Relaxed structures from a DFT study of Te on Si's site at the extrinsic stacking fault on (111) in SiC (F-43m)

They can include metastable forms and reference structures, such as a clean host or a free molecule. Learned potentials proposed many of the starting structures, and made any amorphous part.

A guest at one site (C120Si119Te), relaxed in r2SCAN:
240
Lattice="9.2414 -5.3355 0 0 10.671 0 0 0 25.1666" pbc="T T T"
Si 4.626 -2.669 0.003
Si 7.703 -2.666 0.002
Si 0.002 0 0.002
Si 3.084 -0.001 0.003
Si 6.163 -0.001 -0.001
Si 1.542 2.669 0.003
Si 4.62 2.666 0.001
Si 7.702 2.667 0.002
Si 0.002 5.338 0.003
Si 3.082 5.335 -0.001
Si 6.162 5.335 0.002
Si 1.544 8.002 0.002
C 4.626 -2.668 1.886
C 7.705 -2.667 1.886
C 0.004 0.001 1.886
C 3.084 0 1.886
C 6.165 0 1.884
C 1.544 2.669 1.886
C 4.623 2.667 1.885
C 7.704 2.668 1.886
C 0.003 5.338 1.886
C 3.084 5.336 1.884
C 6.164 5.336 1.886
C 1.544 8.004 1.886
Si 6.165 -3.557 2.51
Si 1.544 -0.889 2.509
Si 4.625 -0.889 2.508
Si 7.705 -0.888 2.508
Si 0.004 1.779 2.509
Si 3.083 1.779 2.509
Si 6.164 1.779 2.508
Si 1.544 4.448 2.508
Si 4.624 4.447 2.508
Si 7.705 4.447 2.508
Si 0.004 7.115 2.51
Si 3.085 7.114 2.508
C 6.165 -3.557 4.398
C 1.544 -0.889 4.397
C 4.625 -0.889 4.397
C 7.705 -0.888 4.397
C 0.004 1.779 4.397
C 3.084 1.779 4.397
C 6.164 1.779 4.397
C 1.544 4.447 4.397
C 4.624 4.447 4.397
C 7.705 4.447 4.397
C 0.004 7.115 4.398
C 3.085 7.115 4.397
Si 7.705 -4.446 5.017
Si 3.084 -1.778 5.017
Si 6.165 -1.778 5.017
Si 1.544 0.89 5.017
Si 4.624 0.89 5.016
Si 7.705 0.89 5.016
Si 0.004 3.558 5.017
Si 3.084 3.558 5.016
Si 6.165 3.558 5.017
Si 1.544 6.226 5.017
Si 4.625 6.225 5.016
Si 0.004 8.893 5.017
C 7.705 -4.446 6.91
C 3.084 -1.778 6.909
C 6.165 -1.778 6.909
C 1.543 0.89 6.91
C 4.624 0.889 6.909
C 7.704 0.89 6.909
C 0.003 3.558 6.909
C 3.083 3.557 6.909
C 6.164 3.557 6.909
C 1.544 6.226 6.909
C 4.624 6.225 6.909
C 0.003 8.893 6.91
Si 4.624 -2.668 7.525
Si 7.705 -2.667 7.526
Si 0.003 0 7.526
Si 3.083 0 7.526
Si 6.164 0 7.525
Si 1.543 2.668 7.526
Si 4.623 2.668 7.525
Si 7.704 2.668 7.526
Si 0.003 5.336 7.525
Si 3.083 5.336 7.525
Si 6.164 5.335 7.526
Si 1.544 8.004 7.526
C 4.623 -2.668 9.419
C 7.703 -2.668 9.421
C 0.002 0 9.422
C 3.082 -0.001 9.421
C 6.163 0 9.419
C 1.542 2.668 9.421
C 4.622 2.667 9.419
C 7.703 2.668 9.421
C 0.002 5.336 9.419
C 3.082 5.335 9.419
C 6.163 5.335 9.421
C 1.543 8.003 9.421
Si 6.162 -3.557 10.041
Si 1.542 -0.89 10.042
Si 4.624 -0.891 10.04
Si 7.703 -0.888 10.04
Si 0.002 1.778 10.042
Si 3.083 1.778 10.041
Si 6.161 1.777 10.04
Si 1.542 4.447 10.04
Si 4.621 4.445 10.04
Si 7.703 4.446 10.042
Si 0.002 7.113 10.041
Si 3.084 7.113 10.04
C 4.623 -0.893 11.94
C 7.701 -0.887 11.939
C 0 1.777 11.946
C 3.081 1.777 11.942
C 6.158 1.776 11.939
C 1.54 4.448 11.94
C 4.618 4.443 11.939
C 7.701 4.445 11.946
C 0 7.112 11.941
C 3.084 7.111 11.939
C 6.161 7.113 11.941
C 1.541 9.78 11.946
Si 7.696 2.661 12.55
Si 6.154 5.332 12.55
Si 7.699 -2.663 12.55
Si 3.086 -0.003 12.551
Si 6.16 -0.002 12.558
Si 1.542 2.672 12.551
Si 4.62 2.666 12.559
Si -0.001 5.334 12.559
Si 3.08 5.334 12.558
Si 1.545 7.997 12.55
Si 4.621 8.001 12.559
Si 0 10.67 12.555
C 7.696 -2.66 14.444
C 3.088 -0.005 14.445
C 1.541 2.675 14.445
C 7.69 2.656 14.443
C 6.147 5.329 14.443
C 1.545 7.992 14.444
C 6.158 -0.004 14.451
C 9.238 -0.004 14.454
C 4.618 2.665 14.454
C 3.077 5.332 14.451
C 9.239 5.332 14.479
C 4.617 8 14.454
Si 1.565 0.902 15.029
Si 9.237 3.52 15.026
Si 7.668 6.237 15.026
Si 6.151 -1.777 15.084
Si 9.238 -1.78 15.082
Si 4.625 0.888 15.085
Si 7.696 0.877 15.084
Si 3.083 3.559 15.085
Si 6.155 3.552 15.081
Si 1.538 6.213 15.084
Si 4.609 6.224 15.084
Si 3.079 8.888 15.082
C 1.661 0.958 16.94
C 9.232 3.401 16.931
C 7.563 6.292 16.931
C 6.14 -1.774 16.98
C 9.235 -1.788 16.981
C 4.631 0.89 16.981
C 7.691 0.865 16.98
C 3.087 3.563 16.981
C 6.156 3.552 16.98
C 1.535 6.202 16.98
C 4.596 6.225 16.98
C 3.071 8.889 16.981
Si 7.675 -2.609 17.635
Si 3.141 -0.021 17.637
Si 6.154 -0.006 17.627
Si 9.235 -0.005 17.627
Si 7.647 2.612 17.635
Si 1.554 2.728 17.637
Si 4.614 2.662 17.627
Si 3.073 5.331 17.627
Si 6.087 5.314 17.635
Si 1.579 7.948 17.635
Si 4.614 7.998 17.627
Te 9.232 5.328 17.65
C 7.695 -2.673 19.506
C 3.078 -0.004 19.507
C 6.156 -0.006 19.503
C 9.235 -0.004 19.503
C 1.536 2.665 19.507
C 4.615 2.663 19.503
C 7.695 2.661 19.505
C 3.074 5.331 19.503
C 6.154 5.331 19.505
C 1.534 7.998 19.506
C 4.615 7.998 19.503
C 9.24 5.333 19.69
Si 6.149 1.768 20.15
Si 4.607 4.439 20.15
Si 9.239 -3.501 20.196
Si 4.626 -0.898 20.15
Si 7.696 -0.884 20.15
Si 3.08 1.777 20.151
Si 9.236 1.769 20.15
Si 7.646 4.413 20.193
Si 1.537 4.453 20.15
Si 3.084 7.104 20.15
Si 6.151 7.111 20.15
Si 1.589 9.749 20.196
C 4.621 -0.893 22.024
C 7.701 -0.89 22.024
C -0.001 1.786 22.048
C 3.079 1.776 22.023
C 6.158 1.776 22.023
C 9.24 1.777 22.023
C 1.538 4.446 22.024
C 4.619 4.443 22.023
C 7.694 4.44 22.047
C 3.081 7.111 22.024
C 6.16 7.111 22.023
C 1.548 9.775 22.048
Si 7.696 -4.444 22.668
Si 6.163 -1.781 22.659
Si 1.546 0.891 22.667
Si 4.62 0.886 22.658
Si 7.7 0.889 22.657
Si 6.15 3.549 22.67
Si -0.001 3.568 22.671
Si 3.079 3.555 22.658
Si 1.541 6.225 22.659
Si 4.621 6.221 22.657
Si 0.001 8.884 22.668
Si 3.091 8.884 22.671
C 7.703 -4.446 24.542
C 3.086 -1.781 24.545
C 6.164 -1.779 24.538
C 1.543 0.889 24.543
C 4.622 0.888 24.537
C 7.703 0.89 24.537
C 0.002 3.561 24.545
C 3.081 3.557 24.537
C 6.16 3.555 24.544
C 1.542 6.225 24.538
C 4.623 6.224 24.537
C 0.002 8.891 24.542

A guest at one site (C120Si119Te), relaxed in r2SCAN:
240
Lattice="9.2414 -5.3355 0 0 10.671 0 0 0 25.1666" pbc="T T T"
Si 9.235 -5.332 0.001
Si 4.616 -2.665 -0.002
Si 7.694 -2.661 0.002
Si 3.074 0.002 0.001
Si 9.234 0.011 0.004
Si 1.532 2.674 0.001
Si 4.607 2.668 0.004
Si 7.692 2.672 0.001
Si 6.152 5.338 0.002
Si 1.535 8.008 0.001
C 9.236 -5.333 1.886
C 4.618 -2.666 1.884
C 7.696 -2.664 1.886
C 3.076 0.002 1.886
C 6.156 0.003 1.883
C 9.237 0.007 1.888
C 1.535 2.671 1.887
C 4.612 2.668 1.888
C 7.695 2.67 1.887
C 3.076 5.338 1.883
C 6.155 5.338 1.886
C 1.536 8.006 1.886
Si 6.157 -3.555 2.51
Si 9.237 -3.554 2.51
Si 1.536 -0.887 2.51
Si 4.617 -0.887 2.509
Si 7.697 -0.885 2.509
Si 3.074 1.78 2.512
Si 6.155 1.78 2.51
Si 9.237 1.783 2.512
Si 4.615 4.448 2.509
Si 7.696 4.449 2.51
Si 1.536 4.45 2.51
Si 3.077 7.116 2.509
C 6.159 -3.556 4.396
C 9.239 -3.556 4.396
C 1.538 -0.888 4.396
C 4.619 -0.889 4.395
C 7.699 -0.887 4.395
C 3.077 1.779 4.397
C 6.158 1.779 4.395
C 9.24 1.781 4.397
C 1.538 4.448 4.395
C 4.618 4.447 4.395
C 7.699 4.447 4.396
C 3.079 7.115 4.395
Si 7.7 -4.445 5.02
Si 3.079 -1.778 5.019
Si 6.16 -1.778 5.019
Si 9.24 -1.777 5.019
Si 1.538 0.89 5.021
Si 4.619 0.89 5.02
Si 7.699 0.891 5.019
Si 3.078 3.558 5.019
Si 6.159 3.558 5.019
Si 9.24 3.558 5.021
Si 1.539 6.226 5.02
Si 4.62 6.225 5.019
C 7.702 -4.447 6.907
C 3.082 -1.78 6.906
C 6.163 -1.78 6.905
C 1.541 0.888 6.907
C 4.622 0.888 6.906
C 7.702 0.889 6.905
C 0.001 3.556 6.905
C 3.081 3.556 6.905
C 6.162 3.557 6.905
C 1.542 6.224 6.906
C 4.622 6.224 6.905
C 0.001 8.892 6.907
Si 4.623 -2.669 7.528
Si 7.703 -2.669 7.53
Si 0.001 -0.001 7.53
Si 3.082 -0.001 7.529
Si 6.163 -0.002 7.528
Si 1.541 2.667 7.53
Si 4.622 2.667 7.528
Si 7.702 2.667 7.53
Si 0.001 5.335 7.528
Si 3.083 5.334 7.528
Si 6.162 5.335 7.53
Si 1.542 8.002 7.529
C 4.626 -2.671 9.413
C 7.705 -2.67 9.417
C 0.004 -0.002 9.416
C 3.085 -0.003 9.415
C 6.166 -0.005 9.413
C 1.543 2.667 9.416
C 4.624 2.666 9.413
C 7.703 2.665 9.416
C 0.003 5.333 9.413
C 3.087 5.333 9.412
C 6.165 5.333 9.417
C 1.545 8 9.415
Si 6.166 -3.56 10.047
Si 1.545 -0.892 10.043
Si 4.627 -0.894 10.041
Si 7.706 -0.892 10.046
Si 0.004 1.775 10.045
Si 3.085 1.777 10.042
Si 6.161 1.773 10.04
Si 1.545 4.449 10.04
Si 4.626 4.443 10.046
Si 7.705 4.444 10.045
Si 0.004 7.11 10.042
Si 3.088 7.11 10.041
C 6.169 -3.562 11.94
C 1.549 -0.894 11.935
C 4.631 -0.897 11.931
C 7.71 -0.895 11.94
C 0.007 1.774 11.938
C 3.086 1.776 11.932
C 6.158 1.767 11.927
C 4.629 4.441 11.94
C 7.708 4.442 11.938
C 1.548 4.454 11.927
C 0.004 7.11 11.932
C 3.093 7.108 11.931
Si 3.095 -0.007 12.548
Si 1.547 2.679 12.541
Si 7.695 2.656 12.541
Si 1.553 7.993 12.548
Si 4.63 -2.673 12.56
Si 7.709 -2.673 12.564
Si 0.01 -0.006 12.56
Si 6.167 -0.008 12.56
Si 4.625 2.661 12.561
Si 0.008 5.334 12.561
Si 3.09 5.333 12.56
Si 6.169 5.331 12.564
C 4.631 -2.674 14.447
C 3.104 -0.008 14.428
C 6.17 -0.013 14.448
C 7.685 2.648 14.413
C 1.549 2.691 14.413
C 3.096 5.334 14.448
C 1.559 7.986 14.427
C 7.712 -2.677 14.455
C 0.024 -0.014 14.462
C 4.627 2.66 14.451
C 0.009 5.334 14.451
C 6.174 5.33 14.455
Si 1.586 0.921 15.012
Si 9.237 3.5 15.012
Si 7.72 -4.458 15.079
Si 3.089 -1.784 15.071
Si 6.169 -1.789 15.086
Si 4.637 0.881 15.085
Si 7.705 0.877 15.08
Si 6.167 3.548 15.078
Si 0.01 3.556 15.078
Si 3.092 3.559 15.081
Si 1.555 6.214 15.085
Si 4.633 6.223 15.086
C 1.74 1.064 16.851
C 9.189 3.295 16.85
C 7.705 -4.449 16.985
C 3.082 -1.78 16.963
C 6.168 -1.8 16.983
C 7.694 0.842 16.98
C 4.657 0.88 16.98
C 6.167 3.546 16.976
C 0.012 3.556 16.976
C 3.117 3.585 16.98
C 1.566 6.197 16.98
C 4.642 6.228 16.983
Si 4.624 -2.671 17.61
Si 7.718 -2.662 17.625
Si 3.119 -0.003 17.612
Si 6.169 -0.027 17.615
Si 7.654 2.598 17.605
Si 1.576 2.742 17.605
Si 4.628 2.661 17.61
Si 0.008 5.331 17.61
Si 3.107 5.342 17.615
Si 6.164 5.317 17.624
Si 1.561 7.97 17.612
Te 0.264 -0.153 17.741
C 4.608 -2.661 19.5
C 7.688 -2.651 19.509
C 3.071 0.017 19.504
C 6.152 0.003 19.503
C 9.233 0.004 19.499
C 1.528 2.672 19.501
C 4.613 2.673 19.499
C 7.691 2.676 19.501
C 3.073 5.341 19.502
C 6.14 5.338 19.509
C 1.52 8.002 19.504
C 9.147 -5.281 19.796
Si 6.151 -3.551 20.136
Si 4.611 -0.881 20.137
Si 7.69 -0.875 20.135
Si 3.075 1.786 20.137
Si 6.145 1.779 20.135
Si 9.232 1.779 20.137
Si 4.602 4.447 20.135
Si 1.532 4.459 20.136
Si 3.067 7.118 20.137
Si 9.21 -3.491 20.208
Si 1.542 -0.891 20.152
Si 7.629 4.44 20.208
C 6.155 -3.554 22.021
C 1.539 -0.889 22.044
C 4.611 -0.888 22.022
C 7.694 -0.88 22.024
C 3.07 1.784 22.023
C 6.147 1.78 22.022
C 9.231 1.784 22.023
C 4.61 4.448 22.024
C 1.532 4.457 22.022
C 3.075 7.121 22.023
C 9.239 -3.523 22.072
C 7.671 4.431 22.072
Si 6.153 -1.774 22.65
Si 4.609 0.891 22.648
Si 1.533 6.234 22.648
Si 4.613 6.229 22.65
Si 7.693 -4.442 22.661
Si 3.076 -1.776 22.661
Si 9.237 -1.755 22.676
Si 1.535 0.898 22.664
Si 7.691 0.898 22.652
Si 6.138 3.549 22.676
Si 3.068 3.561 22.652
Si 9.231 3.557 22.664
C 7.693 -4.441 24.545
C 3.077 -1.777 24.544
C 6.155 -1.775 24.536
C 1.534 0.894 24.546
C 4.612 0.892 24.537
C 7.693 0.896 24.538
C 3.071 3.561 24.538
C 9.234 3.56 24.546
C 1.533 6.231 24.537
C 4.614 6.228 24.536
C 9.233 -1.763 24.554
C 6.143 3.556 24.554
Si 6.154 0.004 25.163
Si 3.073 5.34 25.163

A guest at one site (C120Si119Te), relaxed in r2SCAN:
240
Lattice="9.2414 -5.3355 0 0 10.671 0 0 0 25.1666" pbc="T T T"
C 3.071 -0.16 1.819
C 1.398 2.737 1.819
C 4.758 2.746 1.83
C 7.679 -2.663 1.875
C 6.155 -0.001 1.878
C 9.223 0.006 1.874
C 7.718 2.671 1.875
C 3.078 5.329 1.878
C 6.173 5.346 1.875
C 9.238 5.332 1.876
C 1.534 7.98 1.875
C 4.618 7.982 1.874
Si 9.17 -3.577 2.519
Si 4.664 -0.942 2.519
Si 7.698 -0.892 2.513
Te 3.078 1.776 2.509
Si 6.229 1.761 2.523
Si 9.24 1.774 2.511
Si 7.698 4.443 2.512
Si 1.518 4.508 2.519
Si 4.641 4.512 2.523
Si 3.078 7.111 2.513
Si 6.158 7.113 2.511
Si 1.489 9.728 2.519
C 6.163 -3.556 4.398
C 1.543 -0.891 4.398
C 4.623 -0.89 4.399
C 7.704 -0.89 4.398
C 0.001 1.779 4.398
C 6.168 1.78 4.402
C 1.542 4.446 4.399
C 4.626 4.449 4.402
C 7.704 4.446 4.398
C 0.003 7.113 4.398
C 3.083 7.115 4.398
C 3.089 1.782 4.566
Si 6.172 -1.783 5.033
Si 7.715 0.886 5.034
Si -0.001 3.56 5.033
Si 6.169 3.56 5.034
Si 9.238 3.552 5.033
Si 1.543 6.234 5.033
Si 4.626 6.236 5.034
Si 7.697 6.222 5.033
Si 3.084 8.888 5.033
Si 1.497 0.863 5.072
Si 4.675 0.863 5.075
Si 3.086 3.615 5.075
C 7.707 -4.445 6.917
C 3.087 -1.775 6.916
C 6.169 -1.776 6.917
C 1.542 0.889 6.936
C 4.635 0.887 6.938
C 7.709 0.89 6.918
C 0.007 3.559 6.916
C 3.087 3.568 6.938
C 6.167 3.559 6.917
C 1.547 6.228 6.917
C 4.627 6.229 6.918
C 0.005 8.895 6.917
Si 4.628 -2.664 7.545
Si 7.708 -2.667 7.545
Si 7.708 2.669 7.545
Si 0.008 5.338 7.545
Si 6.167 5.338 7.545
Si 1.546 8.007 7.545
Si 3.088 -0.003 7.553
Si 6.178 -0.003 7.556
Si 1.542 2.674 7.553
Si 4.633 2.673 7.553
Si 3.087 5.349 7.556
Si 9.239 5.333 7.554
C 4.628 -2.664 9.431
C 7.709 -2.666 9.43
C 0.005 0.001 9.435
C 3.088 0.002 9.434
C 6.171 0.001 9.437
C 1.547 2.671 9.434
C 4.628 2.671 9.435
C 7.708 2.67 9.431
C 0.008 5.338 9.431
C 3.088 5.342 9.437
C 6.167 5.338 9.431
C 1.547 8.007 9.43
Si 6.168 -3.554 10.062
Si 1.546 -0.888 10.064
Si 4.629 -0.888 10.065
Si 7.71 -0.888 10.065
Si 0.006 1.78 10.064
Si 3.087 1.781 10.064
Si 6.169 1.78 10.064
Si 7.706 4.447 10.064
Si 1.547 4.45 10.065
Si 4.628 4.45 10.064
Si 0.007 7.116 10.062
Si 3.087 7.119 10.065
C 6.166 -3.555 11.954
C 1.545 -0.888 11.955
C 4.626 -0.888 11.955
C 7.707 -0.888 11.955
C 0.005 1.78 11.955
C 3.086 1.78 11.955
C 6.166 1.78 11.955
C 1.545 4.448 11.955
C 4.626 4.448 11.955
C 7.705 4.447 11.955
C 0.005 7.115 11.954
C 3.086 7.117 11.955
Si 4.626 -2.666 12.579
Si 7.706 -2.667 12.579
Si 0.004 0.001 12.579
Si 3.085 0.001 12.579
Si 6.166 0.001 12.579
Si 1.545 2.669 12.579
Si 4.626 2.669 12.579
Si 7.706 2.669 12.579
Si 0.005 5.337 12.579
Si 3.085 5.337 12.579
Si 6.165 5.337 12.579
Si 1.545 8.005 12.579
C 4.623 -2.668 14.464
C 7.703 -2.668 14.464
C 0.002 -0.001 14.464
C 3.082 -0.001 14.464
C 6.163 -0.001 14.464
C 1.542 2.667 14.464
C 4.623 2.667 14.464
C 7.703 2.667 14.464
C 0.002 5.335 14.464
C 3.082 5.335 14.464
C 6.163 5.335 14.464
C 1.542 8.003 14.464
Si 7.702 -4.447 15.095
Si 3.082 -1.779 15.095
Si 6.162 -1.779 15.095
Si 1.541 0.888 15.095
Si 4.622 0.888 15.095
Si 7.702 0.889 15.096
Si 0.001 3.556 15.095
Si 3.082 3.556 15.095
Si 6.162 3.556 15.095
Si 1.541 6.224 15.095
Si 4.622 6.224 15.096
Si 0.001 8.892 15.095
C 6.159 -1.781 16.987
C 9.239 -1.781 16.987
C 1.539 0.887 16.986
C 4.619 0.887 16.986
C 7.699 0.887 16.987
C 3.079 3.554 16.986
C 6.159 3.555 16.987
C 9.24 3.554 16.987
C 1.539 6.222 16.987
C 4.619 6.222 16.987
C 7.699 6.222 16.987
C 3.079 8.89 16.987
Si 7.699 -2.67 17.611
Si 3.078 -0.003 17.61
Si 6.158 -0.002 17.61
Si 9.239 -0.003 17.611
Si 1.538 2.665 17.61
Si 4.619 2.665 17.61
Si 7.699 2.665 17.611
Si 3.078 5.332 17.61
Si 6.159 5.333 17.611
Si 9.239 5.333 17.61
Si 1.538 8 17.611
Si 4.619 8 17.611
C 7.696 -2.671 19.497
C 3.076 -0.004 19.496
C 6.155 -0.003 19.495
C 9.236 -0.004 19.497
C 1.536 2.664 19.496
C 4.616 2.664 19.497
C 7.697 2.664 19.498
C 3.076 5.33 19.495
C 6.157 5.332 19.498
C 9.238 5.332 19.495
C 1.536 7.998 19.497
C 4.616 7.999 19.497
Si 9.236 -3.561 20.121
Si 4.616 -0.894 20.121
Si 7.694 -0.892 20.121
Si 3.076 1.774 20.12
Si 6.156 1.774 20.122
Si 9.237 1.774 20.124
Si 1.535 4.442 20.121
Si 4.616 4.442 20.122
Si 7.698 4.443 20.122
Si 3.076 7.107 20.121
Si 6.156 7.11 20.124
Si 1.535 9.777 20.121
C 9.234 -3.561 22.009
C 4.614 -0.895 22.01
C 7.69 -0.891 22.007
C 3.074 1.773 22.01
C 6.155 1.775 22.011
C 9.235 1.773 22.012
C 1.533 4.441 22.01
C 4.616 4.441 22.011
C 7.7 4.444 22.008
C 3.074 7.103 22.007
C 6.154 7.109 22.012
C 1.535 9.775 22.009
Si 6.153 -1.784 22.636
Si 9.227 -1.779 22.624
Si 1.532 0.883 22.624
Si 4.616 0.884 22.627
Si 7.695 0.885 22.636
Si 3.075 3.554 22.627
Si 6.162 3.556 22.626
Si 9.237 3.551 22.636
Si 1.533 6.219 22.636
Si 4.615 6.219 22.636
Si 7.695 6.221 22.636
Si 3.074 8.879 22.624
C 6.151 -1.782 24.526
C 9.219 -1.774 24.511
C 1.532 0.883 24.523
C 4.615 0.884 24.527
C 7.693 0.887 24.527
C 3.074 3.553 24.527
C 6.171 3.561 24.515
C 9.239 3.552 24.526
C 1.533 6.216 24.526
C 4.616 6.217 24.527
C 7.697 6.223 24.526
C 3.074 8.869 24.511
Si 7.688 -2.671 25.149
Si 3.073 -0.031 25.085
Si 9.232 0.001 25.149
Si 1.511 2.675 25.085
Si 4.638 2.677 25.09
Si 1.532 7.991 25.149
Si 4.618 7.992 25.149
Si 6.16 -0.007 25.151
Si 7.704 2.664 25.15
Si 3.075 5.336 25.151
Si 6.16 5.338 25.15
Si 9.23 5.328 25.15

A guest at one site (C120Si119Te), relaxed in r2SCAN:
240
Lattice="9.2414 -5.3355 0 0 10.671 0 0 0 25.1666" pbc="T T T"
C 3.144 -0.234 1.75
C 1.369 2.84 1.75
C 7.677 -2.669 1.873
C -0.001 0 1.862
C 6.165 -0.003 1.873
C 9.21 0.027 1.874
C 4.643 2.681 1.866
C 7.691 2.673 1.876
C 3.08 5.341 1.873
C 6.16 5.325 1.876
C 1.527 7.983 1.873
C 4.629 7.963 1.874
Si 9.211 -3.561 2.508
Si 4.68 -0.953 2.495
Si 7.7 -0.889 2.508
Si 6.174 1.765 2.517
Si 9.223 1.786 2.507
Si 7.699 4.445 2.501
Si 1.514 4.529 2.495
Si 4.616 4.464 2.517
Si 3.08 7.113 2.508
Si 6.158 7.094 2.507
Si 1.521 9.757 2.508
Te 2.843 1.641 2.603
C 6.171 -3.553 4.396
C 1.56 -0.89 4.4
C 4.632 -0.881 4.393
C 7.711 -0.884 4.396
C 0.009 1.796 4.4
C 6.179 1.783 4.402
C 1.553 4.452 4.393
C 4.634 4.46 4.402
C 7.714 4.454 4.394
C 0.009 7.121 4.396
C 3.09 7.119 4.396
C 3.155 1.822 4.659
Si 7.71 -4.437 5.03
Si 3.09 -1.778 5.031
Si 6.179 -1.778 5.029
Si 7.719 0.892 5.026
Si 0.005 3.566 5.031
Si 6.172 3.563 5.029
Si 1.55 6.24 5.029
Si 4.632 6.239 5.026
Si 0.013 8.896 5.03
Si 1.53 0.883 5.05
Si 4.691 0.881 5.092
Si 3.108 3.622 5.092
C 7.71 -4.444 6.917
C 3.092 -1.772 6.917
C 6.173 -1.776 6.916
C 1.541 0.89 6.938
C 7.712 0.892 6.917
C 0.011 3.564 6.917
C 6.168 3.561 6.916
C 1.549 6.234 6.916
C 4.628 6.233 6.917
C 0.006 8.899 6.917
C 4.646 0.879 6.957
C 3.084 3.585 6.957
Si 4.631 -2.66 7.545
Si 7.712 -2.666 7.541
Si 7.709 2.672 7.544
Si 0.012 5.341 7.545
Si 6.169 5.34 7.544
Si 1.548 8.012 7.541
Si 0.003 0.002 7.554
Si 3.09 0 7.556
Si 6.182 -0.006 7.564
Si 1.545 2.676 7.556
Si 4.63 2.673 7.553
Si 3.086 5.357 7.564
C 4.628 -2.662 9.431
C 7.709 -2.665 9.43
C 0.003 0.002 9.437
C 3.087 0.003 9.438
C 6.176 0 9.443
C 1.546 2.672 9.438
C 4.629 2.672 9.437
C 7.707 2.671 9.43
C 0.008 5.34 9.431
C 3.088 5.348 9.443
C 6.167 5.339 9.43
C 1.547 8.009 9.43
Si 6.168 -3.553 10.061
Si 1.545 -0.885 10.065
Si 4.629 -0.886 10.065
Si 7.713 -0.888 10.067
Si 0.006 1.781 10.065
Si 3.086 1.782 10.065
Si 6.169 1.781 10.066
Si 7.705 4.449 10.063
Si 1.547 4.452 10.065
Si 4.627 4.452 10.066
Si 0.007 7.118 10.061
Si 3.087 7.123 10.067
C 6.165 -3.555 11.953
C 1.543 -0.887 11.955
C 4.625 -0.887 11.956
C 7.708 -0.889 11.957
C 0.003 1.78 11.955
C 3.085 1.781 11.956
C 6.165 1.78 11.956
C 1.544 4.449 11.956
C 4.625 4.449 11.956
C 7.703 4.448 11.954
C 0.004 7.116 11.953
C 3.084 7.119 11.957
Si 4.625 -2.665 12.579
Si 7.705 -2.667 12.579
Si 0.002 0.001 12.578
Si 3.084 0.002 12.578
Si 6.166 0.001 12.578
Si 1.543 2.67 12.578
Si 4.624 2.67 12.578
Si 7.705 2.67 12.578
Si 0.004 5.338 12.579
Si 3.084 5.339 12.578
Si 6.164 5.338 12.578
Si 1.543 8.006 12.579
C 4.622 -2.667 14.463
C 7.702 -2.668 14.463
C 0 0 14.462
C 3.081 0 14.462
C 6.162 0 14.463
C 1.541 2.668 14.462
C 4.622 2.668 14.462
C 7.702 2.668 14.462
C 0.001 5.336 14.463
C 3.081 5.336 14.463
C 6.162 5.336 14.462
C 1.541 8.004 14.463
Si 7.701 -4.446 15.093
Si 3.081 -1.779 15.093
Si 6.161 -1.778 15.093
Si 1.54 0.889 15.093
Si 4.621 0.889 15.092
Si 7.701 0.89 15.093
Si 0 3.557 15.093
Si 3.081 3.557 15.092
Si 6.161 3.557 15.093
Si 1.54 6.225 15.093
Si 4.621 6.225 15.093
Si 0 8.893 15.093
C 6.158 -1.78 16.983
C 9.238 -1.78 16.984
C 1.537 0.887 16.983
C 4.617 0.888 16.982
C 7.698 0.888 16.984
C 3.078 3.555 16.982
C 6.159 3.556 16.984
C 9.239 3.555 16.984
C 1.538 6.223 16.983
C 4.618 6.223 16.984
C 7.698 6.223 16.984
C 3.078 8.891 16.984
Si 7.698 -2.669 17.607
Si 3.077 -0.002 17.606
Si 6.157 -0.001 17.605
Si 9.238 -0.001 17.607
Si 1.537 2.666 17.606
Si 4.618 2.666 17.606
Si 7.698 2.666 17.608
Si 3.078 5.332 17.605
Si 6.158 5.334 17.608
Si 9.238 5.333 17.607
Si 1.537 8.001 17.607
Si 4.618 8.001 17.607
C 7.695 -2.67 19.493
C 3.074 -0.004 19.492
C 6.153 -0.002 19.489
C 9.235 -0.003 19.492
C 1.534 2.664 19.491
C 4.615 2.665 19.491
C 7.696 2.665 19.493
C 3.075 5.329 19.489
C 6.156 5.333 19.493
C 9.235 5.332 19.492
C 1.535 7.999 19.493
C 4.615 7.999 19.492
Si 9.235 -3.561 20.117
Si 4.614 -0.893 20.116
Si 7.691 -0.89 20.114
Si 3.074 1.775 20.116
Si 6.156 1.776 20.116
Si 9.235 1.775 20.12
Si 1.534 4.443 20.116
Si 4.616 4.443 20.116
Si 7.695 4.443 20.121
Si 3.075 7.105 20.114
Si 6.155 7.111 20.12
Si 1.533 9.778 20.117
C 9.232 -3.562 22.003
C 4.61 -0.896 22.002
C 7.684 -0.888 21.996
C 3.073 1.774 22.002
C 6.154 1.776 22.003
C 9.234 1.774 22.007
C 1.529 4.44 22.002
C 4.615 4.442 22.003
C 7.694 4.442 22.009
C 3.073 7.098 21.996
C 6.153 7.11 22.007
C 1.531 9.776 22.003
Si 6.15 -1.782 22.631
Si 9.217 -1.778 22.613
Si 1.532 0.884 22.624
Si 4.616 0.886 22.622
Si 7.691 0.887 22.631
Si 3.076 3.554 22.622
Si 6.153 3.552 22.633
Si 9.234 3.551 22.635
Si 1.531 6.217 22.631
Si 4.614 6.218 22.631
Si 7.692 6.222 22.635
Si 3.069 8.872 22.613
C 6.145 -1.783 24.52
C 9.202 -1.773 24.488
C 1.538 0.888 24.522
C 4.617 0.883 24.51
C 7.689 0.889 24.521
C 3.074 3.557 24.51
C 6.151 3.551 24.523
C 9.233 3.551 24.523
C 1.529 6.213 24.52
C 4.614 6.214 24.521
C 7.692 6.22 24.523
C 3.066 8.855 24.488
Si 7.682 -2.672 25.146
Si 3.093 -0.046 25.072
Si 6.152 -0.007 25.149
Si 9.227 -0.002 25.147
Si 1.507 2.701 25.072
Si 4.608 2.66 25.13
Si 3.07 5.332 25.149
Si 9.23 5.329 25.146
Si 1.527 7.989 25.146
Si 4.612 7.991 25.147
Si 7.692 2.666 25.153
Si 6.155 5.328 25.153
